Relaxed surfaces of SbTaTiO6 (C2)

Miller indices refer to the conventional cell with roughly a = 16.7 Å, b = 4.8 Å, c = 5.5 Å, beta = 91.0°. A slab's termination, or an adsorbate's site, needn't be the most stable one. Unless it was free, the lattice is the bulk crystal's, which may come from another functional.

A (100) slab (24 O, 4 Sb, 4 Ta and 4 Ti atoms), relaxed in r2SCAN with the first 18 atoms held:
36
Lattice="4.8366 0 0 0 5.4981 0 0 0 31.523" pbc="T T F"
O 2.125 2.074 12.118
O 2.708 4.827 12.128
Ta 1.14 0.298 12.877
Ti 3.657 2.992 12.864
O 4.622 1.604 13.48
O 0.183 4.339 13.453
O 2.043 0.688 14.629
O 2.831 3.452 14.619
Sb 1.481 2.504 15.762
Sb 3.43 5.253 15.762
O 2.831 1.556 16.904
O 2.043 4.32 16.894
O 4.622 3.404 18.043
O 0.183 0.669 18.07
Ta 1.14 4.71 18.646
Ti 3.657 2.015 18.659
O 2.708 0.18 19.395
O 2.125 2.934 19.405
Sb 3.399 2.631 8.205
O 4.276 4.445 8.611
O 0.276 1.898 8.776
O 2.679 1.049 9.632
O 2.252 3.569 9.713
Ta 3.592 5.025 10.252
Ti 1.092 2.236 10.388
O 0.312 0.442 11.061
O 4.543 3.243 11.118
O 4.549 1.798 20.434
O 0.234 4.532 20.411
Ta 3.649 0.174 21.21
Ti 1.2 2.729 21.222
O 2.269 1.405 21.822
O 2.445 4.276 21.9
O 4.639 0.258 22.846
O 0.426 3.098 22.88
Sb 1.293 4.704 23.519

A (100) slab (48 O, 8 Sb, 8 Ta and 8 Ti atoms), relaxed in r2SCAN:
72
Lattice="5.4981 0 0 0 9.6732 0 0 0 31.523" pbc="T T F"
Sb 2.794 6.077 8.027
Sb 0.225 8.469 7.96
O 4.505 5.273 8.548
O 1.86 9.258 8.625
O 4.645 0.189 8.714
O 1.818 4.648 8.821
O 0.593 7.253 9.532
O 3.342 7.258 9.58
O 0.931 2.226 9.734
O 3.659 2.662 9.694
Ta 4.896 1.335 10.226
Ti 2.177 3.52 10.25
Ta 4.883 5.896 10.331
Ti 2.204 8.629 10.349
O 3.239 0.276 11.101
O 0.482 4.554 11.108
O 3.254 5.096 11.12
O 0.505 9.43 11.096
O 4.763 7.035 11.993
O 2.008 7.486 12.034
O 4.832 2.144 12.115
O 2.074 2.677 12.139
Ti 2.989 6.03 12.848
Ta 0.298 8.515 12.835
Ti 3.005 1.201 12.898
Ta 0.311 3.64 12.913
O 1.656 0.164 13.479
O 4.405 4.693 13.453
O 1.657 5.006 13.478
O 4.386 9.517 13.458
O 3.458 2.009 14.629
O 0.691 2.765 14.65
O 3.46 6.863 14.599
O 0.697 7.609 14.603
Sb 5.253 1.36 15.762
Sb 2.504 3.367 15.762
Sb 5.253 6.248 15.762
Sb 2.504 8.195 15.762
O 1.55 2.009 16.894
O 4.317 2.765 16.873
O 1.547 6.863 16.924
O 4.311 7.609 16.92
O 3.352 0.164 18.044
O 3.351 5.006 18.045
O 0.603 4.693 18.07
O 0.622 9.517 18.065
Ti 2.003 1.201 18.625
Ta 4.696 3.64 18.61
Ti 2.019 6.03 18.675
Ta 4.71 8.515 18.688
O 0.176 2.144 19.409
O 2.934 2.677 19.384
O 0.245 7.035 19.53
O 3 7.486 19.489
O 1.769 0.276 20.423
O 4.525 4.554 20.415
O 1.754 5.096 20.403
O 4.503 9.43 20.427
Ta 0.125 5.896 21.192
Ti 2.804 8.629 21.174
Ta 0.112 1.335 21.297
Ti 2.831 3.52 21.273
O 4.077 2.226 21.789
O 1.349 2.662 21.829
O 1.666 7.258 21.943
O 4.414 7.253 21.991
O 3.19 4.648 22.702
O 0.363 0.189 22.809
O 3.148 9.258 22.898
O 0.503 5.273 22.975
Sb 2.214 6.077 23.497
Sb 4.783 8.469 23.563

A (31-1) slab (48 O, 8 Sb, 8 Ta and 8 Ti atoms), relaxed in r2SCAN with the first 28 atoms held:
72
Lattice="7.3227 0 0 2.3468 9.8496 0 0 0 26.9856" pbc="T T F"
Ta 1.371 5.624 11.605
Ti 5.007 5.694 11.691
Sb 3.46 2.356 11.842
O 2.28 9.467 11.787
O 5.207 3.718 11.853
O 5.076 1.173 12.091
Sb 6.811 2.545 12.14
O 3.096 5.269 12.12
Ta 7.727 9.042 12.241
Ti 3.96 9.051 12.281
O 8.384 7.231 12.736
O 7.803 4.371 12.901
O 5.964 8.698 13.097
O 5.413 6.055 13.407
O 1.723 0.724 13.579
O 3.514 7.98 13.897
O 6.631 2.461 14.137
O 8.41 9.428 14.263
Ta 5.499 7.572 14.67
Ti 9.136 7.642 14.756
O 4.061 1.566 14.852
Sb 7.588 4.305 14.907
O 2.013 5.666 14.918
O 1.882 3.121 15.156
Sb 3.616 4.494 15.204
O 7.225 7.218 15.184
Ta 2.186 1.141 15.306
Ti 5.741 1.15 15.345
O 3.47 5.855 7.725
O 2.156 3.461 7.764
O 5.49 3.392 7.929
O 8.036 8.039 7.892
O 7.281 5.359 8.189
Ta 3.905 4.031 8.475
Ti 7.882 3.658 8.633
O 5.432 7.567 8.763
Sb 8.457 9.704 8.772
O 3.043 8.971 8.947
O 0.519 1.764 9.049
Sb 2.221 0.777 9.052
Ti 7.176 6.892 9.066
Ta 3.672 7.064 9.158
O 3.543 2.544 9.836
O 4.296 5.24 9.895
O 1.815 6.654 9.998
O 1.075 4.096 10.315
O 7.468 8.815 10.371
O 6.692 6.13 10.891
O 2.452 0.496 11.015
O 4.218 7.48 11.161
O 5.202 9.183 15.717
O 4.661 6.337 16.028
O 0.465 0.74 16.163
O 2.057 7.934 16.536
O 6.112 2.794 16.67
O 5.368 0.209 16.948
O 3.308 4.414 17.165
O 2.874 1.625 17.271
Sb 8.183 6.816 17.892
O 6.362 7.69 17.92
Ta 9.613 9.661 17.911
Ti 5.952 9.727 17.995
Sb 4.789 6.41 18.051
O 6.275 5.123 18.247
O 4.051 9.159 18.222
Ti 2.909 3.069 18.348
Ta 6.429 3.142 18.422
O 1.142 3.47 18.722
O 6.952 1.335 18.95
O 8.774 8.308 18.998
O 4.654 3.16 19.146
O 3.911 0.424 19.494

A (11-1) slab (36 O, 6 Sb, 6 Ta and 6 Ti atoms), relaxed in r2SCAN with the first 22 atoms held:
54
Lattice="7.3227 0 0 -1.7814 8.4745 0 0 0 25.2389" pbc="T T F"
O 5.964 6.315 10.568
Sb 0.265 1.566 10.666
Sb 3.616 1.634 11.012
O 3.514 5.357 11.053
O 2.013 2.831 11.168
Ta 5.499 4.697 11.626
Ti 1.813 4.732 11.732
O 4.07 7.891 11.695
O 1.087 6.575 11.918
O -0.098 4.181 11.978
O 4.609 3.061 12.381
O 3.437 0.834 12.843
O -0.915 8.215 13.186
O 5.19 5.787 13.262
O 2.218 4.448 13.462
Ti 0.765 7.649 13.495
Ta 4.532 7.654 13.455
O 6.01 1.081 14.032
O 2.77 7.024 14.129
Sb 4.394 2.274 14.227
Sb 0.422 2.343 14.573
O 0.32 6.066 14.615
O 6.296 4.097 7.231
O 2.344 4.144 7.45
Sb 6.329 1.369 7.616
O 4.585 2.148 7.92
Ta 0.704 4.454 8.117
O 0.233 6.389 8.115
Ti 4.664 4.066 8.152
O 4.27 5.875 8.434
O 0.314 2.502 8.815
O 6.54 0.212 9.239
O 2.26 7.483 9.647
O 5.268 3.805 9.847
O 1.053 4.966 9.899
Ta 0.461 6.94 9.919
Ti 3.993 6.911 9.901
O 1.827 0.359 10.294
O 6.161 3.499 14.711
Ta 2.267 5.437 15.227
O 2.811 0.168 15.319
Ti 5.959 5.346 15.47
O 5.241 7.355 15.503
O 3.999 4.979 15.626
O 1.499 3.673 15.939
O 0.104 1.616 16.512
O 1.798 6.433 16.829
O -0.878 5.072 17.017
Ti 5.168 8.289 16.999
Ta 1.369 8.3 17.066
O 5.152 0.007 17.449
O 2.868 1.731 17.636
Sb 1.286 2.831 17.716
O -0.477 8.024 17.774
